Relaxed surfaces of ThSrCu2S4 (P2/m)

Miller indices refer to the conventional cell with roughly a = 6.2 Å, b = 4.0 Å, c = 7.4 Å, beta = 91.9°. A slab's termination, or an adsorbate's site, needn't be the most stable one. Unless it was free, the lattice is the bulk crystal's, which may come from another functional.

A (100) slab (6 Cu, 12 S, 3 Sr and 3 Th atoms), relaxed in r2SCAN:
24
Lattice="4.0736 0 0 0 7.4518 0 0 0 32.7136" pbc="T T F"
Cu 2.037 6.228 8.108
S 0 5.201 8.446
S 2.037 1.046 8.533
Th 0 0.043 10.129
Sr 2.037 3.695 10.096
S 0 2.28 11.73
S 2.037 6.384 11.713
Cu 2.037 1.252 12.448
Cu 2.037 6.432 14.035
S 2.037 1.299 14.764
S 0 5.429 14.761
Th 0 0.23 16.357
Sr 2.037 3.956 16.357
S 2.037 6.613 17.95
S 0 2.483 17.952
Cu 2.037 1.48 18.678
Cu 2.037 6.66 20.265
S 2.037 1.528 21.001
S 0 5.632 20.984
Th 0 0.417 22.585
Sr 2.037 4.217 22.618
S 2.037 6.865 24.18
S 0 2.71 24.267
Cu 2.037 1.684 24.606

A (111) slab (8 Cu, 16 S, 4 Sr and 4 Th atoms), relaxed in r2SCAN:
32
Lattice="7.4491 0 0 1.9975 8.2543 0 0 0 26.6053" pbc="T T F"
S 4.671 2.694 8.205
Cu 5.35 0.552 8.614
Th 2.337 1.401 8.729
S 5.675 7.285 8.717
Sr 3.5 5.363 8.815
S 1.998 8.074 8.803
S 0.953 3.752 8.906
Cu 6.513 2.645 9.582
Cu 5.09 7.355 10.982
S 2.379 1.338 11.455
Th 9.37 8.187 11.632
S 3.409 5.845 11.697
S 6.024 2.339 11.837
Sr 1.025 4.075 11.812
S 7.013 6.81 12.18
Cu 4.351 0.848 12.621
Cu 2.868 5.935 13.984
S 2.203 8.227 14.425
Sr 6.194 2.708 14.793
S 1.195 4.444 14.768
S 3.81 0.938 14.908
Th 7.295 6.85 14.974
S 4.84 5.445 15.15
Cu 4.126 7.682 15.623
Cu 8.155 4.137 17.023
S 6.266 3.031 17.699
Sr 3.719 1.42 17.79
S 7.218 6.963 17.803
Th 4.882 5.382 17.876
S 3.541 7.752 17.888
Cu 1.869 6.231 17.992
S 2.548 4.089 18.4
